Relaxed structures from a DFT study of these cases:
- an In dangling bond (backed by two As and one O) with added H near the interface of HfO2 on In-terminated InAs(001)
- an In dangling bond (backed by two As and one O) near the interface of HfO2 on In-terminated InAs(001)

They can include metastable forms and reference structures, such as a clean host or a free molecule. Learned potentials proposed many of the starting structures, and made any amorphous part.

A periodic cell (As40H3Hf42In48O95, net moment 1 μB), relaxed in HSE06:
228
Lattice="12.2171 0 0 0 12.2171 0 -0.5656 0.4822 28.2393" pbc="T T T"
O 0.888 0.755 0.043
In 12.04 2.773 0.247
In 5.901 3.28 0.219
In 8.617 6.898 0.411
In 9.299 11.899 0.456
In 2.874 0.136 0.724
In 2.729 6.552 0.778
As 10.651 7.979 1.634
As 1.203 4.64 1.733
As 7.383 4.901 1.703
As 10.376 1.624 1.848
As 7.359 10.789 1.794
As 4.564 1.698 1.938
As 4.518 8.041 1.872
As 1.329 10.712 2.02
In 11.895 6.239 3.218
In 12.021 0.144 3.343
In 2.89 3.25 3.27
In 8.864 3.309 3.268
In 5.892 6.324 3.34
In 9.013 9.296 3.277
In 5.973 0.115 3.432
In 2.887 9.287 3.515
As 1.341 1.723 4.811
As 10.435 4.748 4.836
As 4.337 4.806 4.844
As 1.257 7.697 4.846
As 7.459 7.802 4.838
As 10.469 10.875 4.849
As 7.429 1.759 4.881
As 4.399 10.879 4.973
In 9.026 0.275 6.349
In 12.031 3.239 6.337
In 2.819 0.216 6.399
In 5.852 3.27 6.374
In 2.791 6.254 6.416
In 8.941 6.283 6.392
In 5.874 9.257 6.392
In 11.994 9.305 6.353
H 8.716 9.66 6.837
As 7.785 10.551 7.718
As 10.547 1.715 7.917
As 4.326 1.754 7.913
As 7.396 4.775 7.909
As 4.35 7.769 7.932
As 10.519 7.753 7.926
As 1.35 10.804 7.879
As 1.283 4.744 7.957
In 5.863 12.349 9.33
In 8.981 3.261 9.372
In -0.186 12.303 9.39
In 2.821 3.248 9.477
In 5.876 6.276 9.471
In 12.02 6.29 9.503
In 2.862 9.307 9.476
In 9.084 9.169 9.62
As 7.436 1.694 10.785
As 1.271 1.661 10.917
As 4.303 4.823 11.02
As 10.413 4.799 10.98
As 10.668 10.722 11.025
As 4.427 10.807 10.97
As 7.395 7.745 11.077
As 1.326 7.828 11.057
In 8.932 12.276 12.186
In 5.993 3.29 12.313
In 11.921 3.188 12.392
In 2.825 12.343 12.379
In 2.793 6.336 12.65
In 8.92 6.254 12.641
In 5.939 9.341 12.615
In -0.005 9.345 12.793
As 4.488 1.672 13.668
As 10.219 1.683 13.739
As 7.706 10.812 13.93
As 1.237 4.596 14.014
As 7.327 4.675 14.141
As 10.572 7.66 14.182
As 4.29 7.949 14.19
As 1.514 11.06 14.251
In 5.986 12.362 15.126
In 3.084 3.172 15.228
In 11.815 0.423 15.311
In 8.532 2.73 15.501
In 11.527 5.547 15.518
In 5.592 6.091 15.497
In 9.395 9.469 15.683
In 3.231 9.726 15.952
O 11.062 10.796 16.037
O 10.092 4.135 16.117
O 3.916 4.905 16.063
O 5.141 10.824 16.227
O 6.677 1.693 16.441
O 2.698 1.73 16.597
O -0.161 1.974 16.796
H 8.212 9.308 16.922
O 9.405 1.722 17.192
O 1.57 9.27 17.312
O 5.622 6.334 17.644
O 10.906 8.355 17.591
O 11.785 5.379 17.689
O 8.436 6.543 17.663
Hf -0.274 10.112 17.735
Hf 10.708 3.231 17.825
O 4.126 9.065 17.811
Hf 1.448 1.694 18.027
Hf 3.866 5.3 18.071
Hf 5.677 10.372 18.181
Hf 5.841 1.825 18.276
O 4.696 3.37 18.312
O 0.789 11.946 18.303
Hf 10.239 6.726 18.506
O 7.533 11.401 18.523
O 4.912 12.297 18.497
O 2.279 3.932 18.554
O 10.115 10.903 18.608
O 2.294 6.549 18.692
Hf 9.076 0.504 18.8
Hf 7.081 6.816 18.996
O 6.911 8.893 18.99
O 9.745 4.592 19.145
Hf 2.575 8.688 19.084
O 0.108 3.095 19.198
O 7.554 2.035 19.267
Hf 0.77 5.169 19.439
O 10.029 2.127 19.644
O 2.605 1.312 19.674
O 0.463 9.619 19.675
Hf 8.637 9.97 19.721
O 2.898 10.601 19.761
O 9.017 7.789 19.864
O 4.354 5.135 20.046
O 11.752 6.862 19.979
O 7.239 5.087 20.083
Hf 3.478 3.232 20.225
O 4.328 7.931 20.191
O 5.336 10.468 20.242
Hf 8.465 3.51 20.319
O 5.051 1.902 20.422
Hf 1.213 11.5 20.401
Hf 4.232 12.139 20.459
O 11.731 12.533 20.588
O 9.002 11.853 20.733
O 2.137 4.913 20.987
Hf 11.531 2.385 21.105
O 1.83 7.865 21.104
O 10.215 9.542 21.238
Hf -0.066 8.425 21.267
O -0.294 4.542 21.393
Hf 3.456 6.522 21.414
O 6.873 7.318 21.471
Hf 5.608 8.918 21.5
O 7.666 9.776 21.696
O 1.214 2.53 21.84
O 2.635 12.183 21.819
O 5.792 12.358 21.909
O 6.964 3.301 22.026
O 9.718 3.251 21.983
O 8.872 5.87 22.049
Hf 8.867 7.969 22.013
Hf 10.562 11.519 22.085
O 0.386 10.453 22.169
O 3.722 2.914 22.267
Hf 6.897 5.319 22.328
O 4.993 5.627 22.514
Hf 5.503 1.973 22.594
O 11.162 1.179 22.706
O 10.85 7.461 22.654
Hf 10.555 5.106 22.808
O 4.22 8.068 22.78
Hf 1.411 4.472 22.877
Hf 2.317 1.463 23.221
O 5.577 10.113 23.234
Hf 7.139 11.42 23.169
O 2.722 5.895 23.304
O 9.022 12.262 23.409
O 0.077 5.637 23.826
Hf 9.825 1.953 23.984
O 8.598 8.076 23.975
O 4.079 1.066 24.092
O 6.695 1.077 24.085
O 11.075 3.525 24.128
O 10.833 10.637 24.052
O 1.88 3.171 24.318
O 6.863 5.357 24.341
O 1.013 0.435 24.354
Hf 4.512 6.165 24.423
Hf 0.712 10.606 24.382
Hf 4.255 9.266 24.56
O 9.826 5.752 24.678
O 0.373 8.602 24.707
O 2.735 10.591 24.714
Hf 10.583 7.842 24.804
O 8.379 3.033 24.894
O 7.746 10.547 24.969
O 5.75 7.83 25.064
O 3.18 7.663 25.264
O 4.124 4.56 25.41
O 10.628 0.956 25.526
Hf 11.578 4.823 25.711
Hf 7.472 8.59 25.724
Hf 9.602 11.213 25.664
Hf 8.25 4.885 25.881
Hf 7 1.831 25.953
O 9.689 9.143 26.042
Hf 3.904 12.259 25.997
Hf 1.339 7.386 26.11
O 5.029 10.441 26.061
O 1.367 5.355 26.181
O 11.526 6.831 26.243
Hf 0.337 1.019 26.296
Hf 2.536 3.688 26.285
O 0.216 11.126 26.328
O 2.421 1.454 26.494
O 0.26 3.14 26.573
O 8.089 6.767 26.621
O 8.217 0.501 26.658
O 5.279 1.258 26.679
O 6.899 3.647 26.967
O 10.029 4.355 26.962
H 2.872 6.725 27.43
O 6.915 8.908 27.664
O 10.081 11.182 27.678
O 0.988 8.461 27.755
O 3.511 11.511 27.862
O 3.393 4.063 27.975
In -0.402 10.04 28.189
In 5.174 10.118 28.219

A periodic cell (As40H3Hf42In48O95, net moment 1 μB), relaxed in HSE06:
228
Lattice="12.2171 0 0 0 12.2171 0 -0.5656 0.4822 28.2393" pbc="T T T"
O 0.908 0.736 0.043
In 5.894 3.267 0.216
In 12.056 2.763 0.254
In 8.601 6.874 0.399
In 9.313 11.912 0.444
In 2.846 0.085 0.779
In 2.732 6.545 0.77
As 10.658 7.949 1.596
As 1.213 4.635 1.738
As 7.358 4.901 1.715
As 7.351 10.813 1.763
As 10.374 1.63 1.852
As 4.554 1.679 1.934
As 4.527 8.03 1.861
As 1.28 10.671 2.076
In 11.898 6.232 3.217
In 8.954 9.227 3.172
In 2.891 3.236 3.276
In 8.865 3.318 3.255
In 5.974 0.119 3.438
In 11.951 0.116 3.429
In 5.865 6.315 3.368
In 2.922 9.278 3.514
As 1.356 1.707 4.83
As 10.449 4.736 4.833
As 1.313 7.658 4.832
As 7.455 7.792 4.838
As 7.45 1.755 4.875
As 4.343 4.771 4.866
As 4.435 10.858 4.98
As 10.18 10.553 5.148
H 9.293 9.651 6.068
In 12.057 3.242 6.342
In 2.866 0.212 6.395
In 5.886 3.256 6.383
In 2.833 6.242 6.438
In 8.962 6.28 6.378
In -0.091 9.225 6.411
In 5.985 9.321 6.437
In 8.923 0.273 6.473
As 4.359 1.741 7.934
As 10.561 1.72 7.914
As 7.41 4.785 7.91
As 4.398 7.791 7.911
As 10.517 7.759 7.93
As 1.392 10.824 7.897
As 1.285 4.761 7.973
As 7.468 10.864 7.998
In 8.994 3.268 9.364
In -0.187 12.304 9.396
In 5.851 12.376 9.425
In 2.828 3.247 9.476
In 5.885 6.287 9.475
In 12 6.298 9.53
In 2.899 9.301 9.466
In 9.012 9.27 9.483
As 7.451 1.724 10.811
As 1.274 1.666 10.916
As 4.307 4.831 11.016
As 10.41 4.792 10.996
As 1.34 7.839 11.049
As 7.423 7.781 11.032
As 10.647 10.707 10.985
As 4.417 10.812 10.995
In 8.948 12.273 12.177
In 5.989 3.306 12.323
In 11.928 3.188 12.399
In 2.818 12.355 12.39
In 2.795 6.341 12.647
In 8.918 6.284 12.619
In 5.963 9.338 12.602
In -0.016 9.351 12.765
As 4.489 1.679 13.671
As 10.222 1.683 13.737
As 7.713 10.82 13.925
As 1.24 4.604 14.015
As 7.337 4.692 14.132
As 10.573 7.668 14.173
As 4.3 7.955 14.178
As 1.505 11.057 14.242
In 5.99 12.364 15.122
In 3.081 3.175 15.229
In 11.815 0.424 15.309
In 8.531 2.734 15.494
In 11.523 5.553 15.512
In 5.59 6.092 15.489
In 9.394 9.473 15.677
In 3.232 9.727 15.944
O 11.061 10.8 16.034
O 10.091 4.138 16.11
O 3.914 4.91 16.057
O 5.14 10.826 16.22
O 6.679 1.7 16.434
O 2.696 1.729 16.593
O -0.161 1.976 16.79
H 8.211 9.309 16.914
O 9.405 1.725 17.186
O 1.569 9.274 17.303
O 5.621 6.337 17.635
O 10.907 8.355 17.585
O 11.783 5.38 17.682
O 8.434 6.545 17.655
Hf -0.275 10.113 17.731
Hf 10.706 3.233 17.819
O 4.124 9.067 17.804
Hf 1.445 1.695 18.023
Hf 3.864 5.305 18.065
Hf 5.675 10.375 18.175
Hf 5.84 1.828 18.27
O 4.695 3.374 18.305
O 0.787 11.948 18.299
O 2.278 3.935 18.546
Hf 10.237 6.727 18.5
O 7.531 11.403 18.516
O 4.91 12.3 18.49
O 10.113 10.904 18.604
O 2.291 6.552 18.685
Hf 9.074 0.506 18.794
Hf 7.08 6.818 18.989
O 6.908 8.895 18.983
O 9.743 4.593 19.137
Hf 2.573 8.691 19.078
O 0.107 3.097 19.192
O 7.553 2.036 19.261
Hf 0.768 5.17 19.432
O 10.027 2.129 19.637
O 2.605 1.316 19.669
O 0.461 9.619 19.669
Hf 8.633 9.972 19.716
O 2.895 10.605 19.754
O 9.014 7.79 19.857
O 4.352 5.139 20.038
O 11.749 6.863 19.973
O 7.236 5.088 20.073
Hf 3.478 3.234 20.218
O 4.324 7.934 20.184
O 5.333 10.47 20.235
Hf 8.463 3.512 20.313
O 5.05 1.905 20.415
Hf 1.21 11.5 20.4
Hf 4.229 12.142 20.452
O 11.728 12.533 20.584
O 8.999 11.854 20.728
O 2.136 4.913 20.979
Hf 11.528 2.386 21.101
O 1.826 7.866 21.098
O 10.211 9.542 21.231
Hf -0.07 8.425 21.261
O -0.297 4.544 21.387
Hf 3.451 6.524 21.407
O 6.868 7.319 21.462
Hf 5.604 8.92 21.494
O 7.662 9.777 21.69
O 1.208 2.53 21.837
O 2.632 12.186 21.814
O 5.79 12.358 21.902
O 6.961 3.302 22.018
O 9.715 3.254 21.975
O 8.868 5.87 22.041
Hf 8.863 7.969 22.007
Hf 10.558 11.519 22.081
O 0.383 10.452 22.162
O 3.719 2.913 22.26
Hf 6.892 5.319 22.32
O 4.988 5.627 22.505
Hf 5.5 1.973 22.589
O 10.846 7.461 22.646
O 11.152 1.179 22.699
Hf 10.549 5.106 22.802
O 4.217 8.069 22.774
Hf 1.406 4.475 22.87
Hf 2.313 1.464 23.22
O 5.572 10.114 23.229
Hf 7.134 11.419 23.166
O 2.718 5.897 23.297
O 9.019 12.257 23.41
O 0.071 5.636 23.822
Hf 9.825 1.949 23.987
O 8.594 8.076 23.968
O 10.831 10.633 24.047
O 4.078 1.066 24.086
O 6.689 1.074 24.08
O 11.069 3.524 24.123
O 1.002 0.431 24.341
O 1.874 3.176 24.31
O 6.853 5.357 24.331
Hf 4.511 6.165 24.415
Hf 0.71 10.604 24.375
Hf 4.25 9.266 24.555
O 9.819 5.753 24.669
O 0.37 8.599 24.7
O 2.732 10.593 24.705
Hf 10.579 7.841 24.797
O 8.369 3.028 24.885
O 7.739 10.546 24.966
O 5.746 7.832 25.058
O 3.176 7.663 25.257
O 4.119 4.561 25.403
O 10.631 0.951 25.523
Hf 11.568 4.821 25.708
Hf 7.468 8.588 25.719
Hf 9.598 11.21 25.656
Hf 6.994 1.827 25.948
Hf 8.246 4.879 25.873
O 9.683 9.14 26.035
Hf 3.893 12.265 25.998
Hf 1.335 7.381 26.102
O 5.018 10.44 26.062
O 1.358 5.35 26.179
O 11.52 6.83 26.237
Hf 0.345 1.016 26.292
Hf 2.533 3.686 26.278
O 0.225 11.123 26.323
O 2.418 1.465 26.454
O 8.219 0.501 26.648
O 0.25 3.134 26.574
O 8.078 6.761 26.61
O 5.277 1.25 26.682
O 10.014 4.358 26.947
O 6.892 3.642 26.963
H 2.871 6.722 27.42
O 0.988 8.455 27.749
O 6.911 8.9 27.66
O 10.086 11.18 27.671
O 3.484 11.51 27.862
O 3.389 4.059 27.97
In -0.391 10.044 28.18
In 5.168 10.118 28.208

A periodic cell (As40H3Hf42In48O95, charge -1), relaxed in HSE06:
228
Lattice="12.2171 0 0 0 12.2171 0 -0.5656 0.4822 28.2393" pbc="T T T"
O 0.942 0.748 0.051
In 5.909 3.292 0.247
In 12.115 2.75 0.29
In 8.618 6.892 0.417
In 9.321 11.908 0.454
In 2.882 0.094 0.796
In 2.761 6.546 0.776
As 10.664 7.978 1.613
As 1.238 4.642 1.747
As 7.392 4.909 1.736
As 7.376 10.809 1.785
As 10.396 1.629 1.853
As 4.537 8.043 1.877
As 4.579 1.693 1.951
As 1.307 10.693 2.066
In 11.921 6.257 3.212
In 2.912 3.245 3.298
In 8.863 3.284 3.305
In 9.034 9.304 3.26
In 12.005 0.149 3.399
In 5.911 6.35 3.386
In 6.019 0.143 3.454
In 2.905 9.273 3.539
As 1.36 1.725 4.841
As 10.452 4.769 4.808
As 7.514 1.694 4.941
As 4.372 4.791 4.865
As 1.278 7.68 4.855
As 7.499 7.844 4.866
As 10.459 10.842 4.874
As 4.45 10.867 4.954
In 12.044 3.291 6.336
In 2.888 0.207 6.394
In 5.909 3.232 6.369
In 2.826 6.254 6.431
In 8.967 6.282 6.393
In 5.966 9.331 6.449
In 12.026 9.32 6.379
In 9.064 0.125 6.535
As 1.469 10.763 7.848
As 4.353 1.76 7.934
As 10.532 1.829 7.89
As 7.386 4.801 7.903
As 4.404 7.777 7.913
As 10.512 7.778 7.913
As 1.304 4.766 7.975
As 7.449 10.844 8.006
H 10.528 10.991 8.013
In 11.725 11.987 9.09
In 5.848 0.171 9.41
In 8.983 3.32 9.359
In 2.755 3.178 9.515
In 5.872 6.279 9.487
In 12.006 6.316 9.507
In 2.928 9.295 9.472
In 9.052 9.312 9.485
As 1.119 1.507 10.752
As 7.464 1.727 10.8
As 4.281 4.797 11.001
As 10.425 4.809 10.998
As 7.427 7.779 11.024
As 4.42 10.828 11.003
As 1.341 7.848 11.053
As 10.642 10.657 11.11
In 8.956 12.289 12.198
In -0.246 3.133 12.308
In 5.979 3.291 12.313
In 2.748 12.391 12.314
In 2.789 6.322 12.63
In 8.919 6.289 12.614
In 5.957 9.324 12.588
In 0.001 9.328 12.823
As 4.449 1.669 13.643
As 10.238 1.709 13.737
As 7.678 10.841 13.923
As 1.217 4.581 13.982
As 7.33 4.682 14.124
As 10.564 7.66 14.202
As 4.29 7.946 14.175
As 1.532 11.068 14.241
In 5.948 12.375 15.116
In 3.064 3.177 15.208
In 11.824 0.421 15.294
In 8.53 2.73 15.489
In 11.514 5.532 15.502
In 5.582 6.082 15.478
In 9.361 9.519 15.63
In 3.233 9.727 15.94
O 11.053 10.806 16.037
O 10.079 4.135 16.127
O 3.907 4.901 16.061
O 5.135 10.83 16.232
O 6.663 1.697 16.436
O 2.697 1.742 16.597
O -0.165 1.973 16.799
H 8.258 9.311 16.937
O 9.395 1.722 17.195
O 1.571 9.277 17.308
O 5.622 6.33 17.635
O 10.927 8.353 17.617
O 11.784 5.372 17.688
O 8.438 6.54 17.662
Hf -0.28 10.112 17.728
Hf 10.704 3.227 17.825
O 4.125 9.064 17.809
Hf 1.447 1.698 18.025
Hf 3.865 5.301 18.064
Hf 5.673 10.374 18.18
Hf 5.84 1.827 18.271
O 4.697 3.374 18.315
O 0.791 11.95 18.308
Hf 10.242 6.725 18.503
O 7.531 11.401 18.526
O 4.91 12.299 18.499
O 2.278 3.933 18.552
O 10.117 10.91 18.613
O 2.293 6.552 18.689
Hf 9.073 0.504 18.8
Hf 7.08 6.814 18.988
O 6.908 8.892 18.987
O 9.745 4.589 19.15
Hf 2.572 8.692 19.077
O 0.106 3.095 19.202
O 7.551 2.037 19.267
Hf 0.768 5.168 19.434
O 10.026 2.124 19.647
O 2.606 1.317 19.673
O 0.464 9.622 19.672
Hf 8.638 9.968 19.717
O 2.899 10.603 19.761
O 9.015 7.789 19.863
O 4.351 5.14 20.041
O 11.752 6.857 19.982
O 7.237 5.088 20.08
Hf 3.479 3.236 20.223
O 4.327 7.935 20.191
O 5.336 10.47 20.242
Hf 8.463 3.512 20.32
O 5.049 1.904 20.425
Hf 1.212 11.502 20.397
Hf 4.231 12.142 20.459
O 11.731 12.534 20.595
O 9 11.852 20.738
O 2.136 4.913 20.984
Hf 11.528 2.388 21.107
O 1.829 7.868 21.102
O 10.214 9.543 21.237
Hf -0.067 8.426 21.262
O -0.295 4.543 21.398
Hf 3.453 6.524 21.409
O 6.872 7.32 21.474
Hf 5.608 8.919 21.5
O 7.665 9.776 21.694
O 1.209 2.53 21.844
O 2.634 12.188 21.818
O 5.795 12.358 21.908
O 6.962 3.304 22.026
O 9.716 3.256 21.984
O 8.871 5.871 22.049
Hf 8.866 7.969 22.012
Hf 10.563 11.52 22.087
O 0.385 10.452 22.168
O 3.72 2.917 22.267
Hf 6.896 5.32 22.33
O 4.99 5.626 22.506
Hf 5.501 1.973 22.595
O 11.152 1.183 22.706
O 10.851 7.463 22.653
Hf 10.552 5.107 22.812
O 4.223 8.067 22.781
Hf 1.408 4.477 22.877
Hf 2.316 1.467 23.225
O 5.577 10.115 23.235
Hf 7.139 11.421 23.17
O 2.72 5.9 23.299
O 9.024 12.256 23.421
O 0.074 5.636 23.832
Hf 9.828 1.951 23.998
O 8.599 8.08 23.973
O 4.084 1.066 24.085
O 6.697 1.077 24.084
O 11.069 3.527 24.136
O 10.837 10.635 24.056
O 1.004 0.433 24.344
O 1.874 3.178 24.315
O 6.851 5.363 24.339
Hf 4.517 6.167 24.415
Hf 0.716 10.604 24.382
Hf 4.257 9.266 24.564
O 9.822 5.76 24.676
O 0.375 8.6 24.709
O 2.739 10.596 24.709
Hf 10.584 7.842 24.803
O 8.372 3.036 24.89
O 7.741 10.548 24.972
O 5.75 7.833 25.066
O 3.179 7.664 25.26
O 4.12 4.561 25.397
O 10.641 0.953 25.529
Hf 11.567 4.822 25.723
Hf 7.473 8.589 25.729
Hf 9.601 11.213 25.662
Hf 8.253 4.883 25.891
Hf 7 1.833 25.955
O 9.686 9.143 26.039
Hf 3.9 12.261 26.001
Hf 1.34 7.381 26.113
O 5.023 10.437 26.07
O 1.361 5.351 26.191
O 11.525 6.833 26.246
Hf 0.356 1.014 26.3
Hf 2.542 3.689 26.282
O 0.241 11.125 26.333
O 2.427 1.468 26.447
O 0.251 3.135 26.584
O 8.084 6.766 26.622
O 8.226 0.508 26.653
O 5.284 1.247 26.677
O 6.897 3.646 26.973
O 10.009 4.367 26.951
H 2.886 6.724 27.42
O 6.922 8.907 27.666
O 10.099 11.19 27.668
O 1.003 8.457 27.757
O 3.501 11.518 27.866
O 3.407 4.065 27.965
In -0.39 10.038 28.2
In 5.185 10.126 28.228

A periodic cell (As40H3Hf42In48O95, net moment 1 μB), relaxed in HSE06:
228
Lattice="12.2171 0 0 0 12.2171 0 -0.5656 0.4822 28.2393" pbc="T T T"
O 0.888 0.753 0.038
In 12.044 2.768 0.242
In 5.895 3.295 0.206
In 8.615 6.906 0.401
In 9.301 11.899 0.441
In 2.864 0.125 0.727
In 2.737 6.539 0.766
As 10.657 7.975 1.619
As 1.202 4.639 1.724
As 7.366 4.931 1.689
As 10.373 1.621 1.836
As 7.36 10.791 1.779
As 4.559 1.7 1.914
As 4.519 8.039 1.858
As 1.297 10.712 2.012
In 8.86 3.331 3.214
In 11.896 6.237 3.209
In 9.017 9.297 3.246
In 2.89 3.248 3.252
In 5.966 0.12 3.404
In 11.998 0.144 3.354
In 5.887 6.344 3.35
In 2.868 9.282 3.478
As 1.348 1.712 4.797
As 7.435 1.784 4.815
As 10.438 4.731 4.81
As 4.34 4.8 4.832
As 1.264 7.689 4.831
As 7.494 7.812 4.842
As 10.448 10.847 4.862
As 4.391 10.863 4.923
In 9.006 0.292 6.293
In 12.034 3.225 6.321
In 5.866 3.259 6.346
In 5.884 9.254 6.345
In 12.026 9.309 6.337
In 2.832 0.194 6.371
In 8.94 6.241 6.375
In 2.802 6.252 6.407
As 7.216 11.118 7.682
As 10.543 1.691 7.888
As 4.3 1.775 7.884
As 1.278 4.745 7.933
As 7.4 4.752 7.898
As 10.53 7.737 7.875
As 4.376 7.769 7.91
As 1.367 10.799 7.868
H 8.162 10.366 8.641
In 5.766 0.264 9.434
In 9.001 3.249 9.354
In -0.175 12.297 9.371
In 2.805 3.258 9.467
In -0.181 6.285 9.5
In 5.877 6.251 9.454
In 2.876 9.293 9.458
In 9.263 8.966 9.779
As 7.46 1.712 10.81
As 1.275 1.652 10.906
As 4.307 4.812 11.01
As 10.418 4.794 10.971
As 10.704 10.723 11.041
As 4.424 10.803 10.967
As 7.385 7.706 11.093
As 1.335 7.832 11.053
In 8.93 12.247 12.197
In 6 3.303 12.33
In 11.928 3.178 12.388
In 2.825 12.342 12.389
In 2.801 6.329 12.645
In 5.957 9.351 12.627
In 8.919 6.214 12.67
In 0.036 9.353 12.827
As 4.501 1.665 13.666
As 10.224 1.671 13.73
As 7.73 10.787 13.948
As 1.246 4.586 14.007
As 7.33 4.656 14.172
As 10.594 7.642 14.174
As 4.291 7.954 14.184
As 1.542 11.069 14.282
In 6.006 12.352 15.123
In 3.091 3.164 15.225
In 11.825 0.426 15.31
In 8.534 2.698 15.506
In 11.531 5.525 15.516
In 5.584 6.092 15.494
In 9.443 9.416 15.729
In 3.251 9.733 15.961
O 11.078 10.795 16.042
O 10.09 4.12 16.119
O 3.911 4.901 16.065
O 5.179 10.815 16.234
O 6.677 1.672 16.454
O 2.711 1.73 16.604
O -0.152 1.979 16.796
H 8.205 9.326 16.921
O 9.419 1.702 17.197
O 1.571 9.263 17.322
O 5.621 6.333 17.646
O 10.894 8.363 17.578
O 11.786 5.374 17.691
O 8.439 6.545 17.658
Hf -0.259 10.12 17.741
Hf 10.708 3.224 17.827
O 4.13 9.068 17.819
Hf 1.454 1.698 18.027
Hf 3.869 5.294 18.072
Hf 5.687 10.37 18.185
Hf 5.84 1.818 18.282
O 4.697 3.366 18.315
O 0.793 11.945 18.304
Hf 10.242 6.723 18.5
O 7.537 11.397 18.537
O 4.91 12.29 18.502
O 2.279 3.925 18.557
O 10.119 10.901 18.615
O 2.297 6.543 18.695
Hf 9.08 0.499 18.809
Hf 7.084 6.813 18.993
O 6.915 8.887 18.997
O 9.744 4.591 19.143
Hf 2.577 8.684 19.087
O 0.108 3.093 19.201
O 7.556 2.034 19.269
Hf 0.771 5.166 19.439
O 10.028 2.127 19.649
O 2.602 1.304 19.678
O 0.462 9.621 19.681
Hf 8.642 9.965 19.725
O 2.898 10.596 19.769
O 9.023 7.784 19.863
O 4.354 5.128 20.049
O 11.755 6.865 19.973
O 7.238 5.085 20.081
Hf 3.478 3.229 20.228
O 4.332 7.924 20.192
O 5.337 10.463 20.247
Hf 8.466 3.51 20.319
O 5.049 1.898 20.426
Hf 1.217 11.504 20.405
Hf 4.233 12.132 20.462
O 11.73 12.532 20.588
O 9.002 11.849 20.745
O 2.137 4.91 20.988
Hf 11.532 2.384 21.106
O 1.831 7.862 21.105
O 10.217 9.538 21.241
Hf -0.064 8.423 21.267
O -0.294 4.542 21.392
Hf 3.456 6.518 21.414
O 6.876 7.313 21.47
Hf 5.61 8.912 21.5
O 7.669 9.77 21.697
O 1.215 2.529 21.84
O 2.638 12.182 21.825
O 5.796 12.355 21.908
O 9.719 3.249 21.985
O 6.965 3.3 22.025
O 8.873 5.864 22.047
Hf 8.869 7.962 22.01
Hf 10.567 11.517 22.088
O 0.39 10.454 22.17
O 3.724 2.914 22.27
Hf 6.897 5.316 22.326
O 4.993 5.625 22.515
Hf 5.505 1.971 22.593
O 11.162 1.177 22.707
O 10.851 7.455 22.651
Hf 10.555 5.104 22.807
O 4.22 8.067 22.78
Hf 1.411 4.472 22.878
Hf 2.32 1.464 23.222
O 5.581 10.111 23.232
Hf 7.144 11.416 23.16
O 2.723 5.893 23.306
O 9.027 12.257 23.42
O 0.077 5.637 23.826
Hf 9.826 1.954 23.984
O 8.601 8.072 23.972
O 4.083 1.065 24.092
O 6.699 1.077 24.08
O 11.078 3.524 24.128
O 10.838 10.632 24.05
O 1.014 0.434 24.35
O 1.881 3.172 24.318
O 6.863 5.357 24.34
Hf 4.513 6.163 24.423
Hf 0.717 10.605 24.377
Hf 4.257 9.265 24.556
O 9.827 5.751 24.677
O 0.376 8.6 24.702
O 2.738 10.592 24.71
Hf 10.585 7.841 24.8
O 8.38 3.034 24.893
O 7.745 10.544 24.962
O 5.751 7.829 25.062
O 3.182 7.663 25.261
O 4.127 4.559 25.414
O 10.631 0.956 25.524
Hf 11.577 4.823 25.711
Hf 7.474 8.589 25.716
Hf 9.6 11.213 25.651
Hf 6.998 1.832 25.947
Hf 8.251 4.885 25.878
O 9.691 9.142 26.036
Hf 3.903 12.26 25.995
Hf 1.34 7.384 26.104
O 5.028 10.442 26.058
O 1.366 5.354 26.178
O 11.526 6.832 26.242
Hf 0.339 1.018 26.29
Hf 2.534 3.687 26.284
O 0.225 11.126 26.323
O 2.422 1.457 26.487
O 8.216 0.502 26.648
O 0.261 3.14 26.57
O 8.092 6.769 26.615
O 5.28 1.256 26.678
O 6.898 3.649 26.965
O 10.029 4.354 26.961
H 2.877 6.724 27.417
O 6.919 8.915 27.655
O 10.08 11.18 27.665
O 0.992 8.458 27.75
O 3.504 11.508 27.86
O 3.383 4.077 27.977
In -0.404 10.036 28.171
In 5.173 10.116 28.209
